Relaxed crystal structures

BaSc15Te16 (P-3m1), relaxed in r2SCAN+rVV10:
{"group": "P-3m1", "cell": {"a": 8.383, "c": 13.909}, "sites": [["Ba", "1a", 0, 0, 0], ["Sc", "3e", 0.5, 0, 0], ["Sc", "2c", 0, 0, 0.2572], ["Sc", "6i", 0.5032, 0.4968, 0.2564], ["Sc", "1b", 0, 0, 0.5], ["Sc", "3f", 0.5, 0, 0.5], ["Te", "6i", 0.1762, 0.8238, 0.1379], ["Te", "2d", "1/3", "2/3", 0.8748], ["Te", "6i", 0.8335, 0.1665, 0.3783], ["Te", "2d", "1/3", "2/3", 0.379]]}

RbSc15Te16 (P-3m1), relaxed in r2SCAN+rVV10:
{"group": "P-3m1", "cell": {"a": 8.394, "c": 13.843}, "sites": [["Rb", "1a", 0, 0, 0], ["Sc", "3e", 0.5, 0, 0], ["Sc", "2c", 0, 0, 0.2568], ["Sc", "6i", 0.5012, 0.4988, 0.2552], ["Sc", "1b", 0, 0, 0.5], ["Sc", "3f", 0.5, 0, 0.5], ["Te", "6i", 0.1751, 0.8249, 0.1363], ["Te", "2d", "1/3", "2/3", 0.8744], ["Te", "6i", 0.8335, 0.1665, 0.3776], ["Te", "2d", "1/3", "2/3", 0.3791]]}

RbScTe2 (R-3m), no spin, relaxed in r2SCAN+rVV10:
{"group": "R-3m", "cell": {"a": 4.308, "c": 25.204}, "sites": [["Rb", "3a", 0, 0, 0], ["Sc", "3b", 0, 0, 0.5], ["Te", "6c", 0, 0, 0.2304]]}

AcSc15Te16 (P-3m1), relaxed in r2SCAN+rVV10:
{"group": "P-3m1", "cell": {"a": 8.338, "c": 13.979}, "sites": [["Ac", "1a", 0, 0, 0], ["Sc", "3e", 0.5, 0, 0], ["Sc", "2c", 0, 0, 0.2561], ["Sc", "6i", 0.5041, 0.4959, 0.2569], ["Sc", "1b", 0, 0, 0.5], ["Sc", "3f", 0.5, 0, 0.5], ["Te", "6i", 0.1761, 0.8239, 0.1368], ["Te", "2d", "1/3", "2/3", 0.8747], ["Te", "6i", 0.8338, 0.1662, 0.3783], ["Te", "2d", "1/3", "2/3", 0.3784]]}

AcSc15Te16 (P-3m1), relaxed in r2SCAN:
{"group": "P-3m1", "cell": {"a": 8.382, "c": 13.985}, "sites": [["Ac", "1a", 0, 0, 0], ["Sc", "3e", 0.5, 0, 0], ["Sc", "2c", 0, 0, 0.2564], ["Sc", "6i", 0.5038, 0.4962, 0.2567], ["Sc", "1b", 0, 0, 0.5], ["Sc", "3f", 0.5, 0, 0.5], ["Te", "6i", 0.1759, 0.8241, 0.1368], ["Te", "2d", "1/3", "2/3", 0.8747], ["Te", "6i", 0.8337, 0.1663, 0.3782], ["Te", "2d", "1/3", "2/3", 0.3784]]}

AcSc14Te15 (P63/mcm), relaxed in r2SCAN+rVV10:
{"group": "P6_3/mcm", "cell": {"a": 7.194, "c": 35.217}, "sites": [["Ac", "2b", 0, 0, 0], ["Sc", "4d", "1/3", "2/3", 0], ["Sc", "4e", 0, 0, 0.1034], ["Sc", "8h", "1/3", "2/3", 0.105], ["Sc", "4e", 0, 0, 0.2015], ["Sc", "8h", "1/3", "2/3", 0.201], ["Te", "12k", 0.3538, 0, 0.0551], ["Te", "12k", 0.6699, 0, 0.1528], ["Te", "6g", 0.3345, 0, 0.25]]}

BiSc8Te7 (P-6m2), no spin, relaxed in r2SCAN+rVV10:
{"group": "P-6m2", "cell": {"a": 8.341, "c": 6.828}, "sites": [["Bi", "1a", 0, 0, 0], ["Te", "3j", 0.5003, 0.4997, 0], ["Sc", "2h", "1/3", "2/3", 0.2492], ["Sc", "6n", 0.8332, 0.1668, 0.2503], ["Te", "1f", "2/3", "1/3", 0.5], ["Te", "3k", 0.1675, 0.8325, 0.5]]}

AcBiSc14Te14 (Cmcm), relaxed in r2SCAN+rVV10:
{"group": "Cmcm", "cell": {"a": 12.562, "b": 7.25, "c": 34.917}, "sites": [["Ac", "4a", 0, 0, 0], ["Sc", "8e", 0.3331, 0, 0], ["Sc", "8f", 0, 0.0009, 0.1036], ["Sc", "16h", 0.3336, -0.0003, 0.1049], ["Sc", "8f", 0, 0.0002, 0.2012], ["Sc", "16h", 0.3333, 0.0001, 0.201], ["Te", "8f", 0, 0.3541, 0.0549], ["Te", "16h", 0.1769, 0.8232, 0.055], ["Te", "8f", 0, 0.6698, 0.1525], ["Te", "16h", 0.3344, 0.6651, 0.1525], ["Bi", "4c", 0, 0.3343, 0.25], ["Te", "8g", 0.167, 0.8331, 0.25]]}

AcSc11Te12 (C2/m), no spin, relaxed in r2SCAN+rVV10:
{"group": "C2/m", "cell": {"a": 7.273, "b": 12.556, "c": 14.042, "beta": 99.89}, "sites": [["Ac", "2a", 0, 0, 0], ["Sc", "4g", 0, 0.3339, 0], ["Te", "4i", 0.6861, 0, 0.135], ["Te", "8j", 0.2251, 0.1798, 0.134], ["Sc", "4i", 0.3977, 0, 0.2518], ["Sc", "8j", 0.4285, 0.3423, 0.2519], ["Te", "4i", 0.1271, 0, 0.3819], ["Te", "8j", 0.1263, 0.3339, 0.3747], ["Sc", "2d", 0, 0.5, 0.5], ["Sc", "4h", 0, 0.1695, 0.5]]}

AcSc11Te12 (P-31m), no spin, relaxed in r2SCAN+rVV10:
{"group": "P-31m", "cell": {"a": 7.233, "c": 14.079}, "sites": [["Ac", "1a", 0, 0, 0], ["Sc", "2c", "1/3", "2/3", 0], ["Sc", "2e", 0, 0, 0.2572], ["Sc", "4h", "1/3", "2/3", 0.2605], ["Sc", "1b", 0, 0, 0.5], ["Sc", "2d", "1/3", "2/3", 0.5], ["Te", "6k", 0.3538, 0, 0.1367], ["Te", "6k", 0.6686, 0, 0.3794]]}
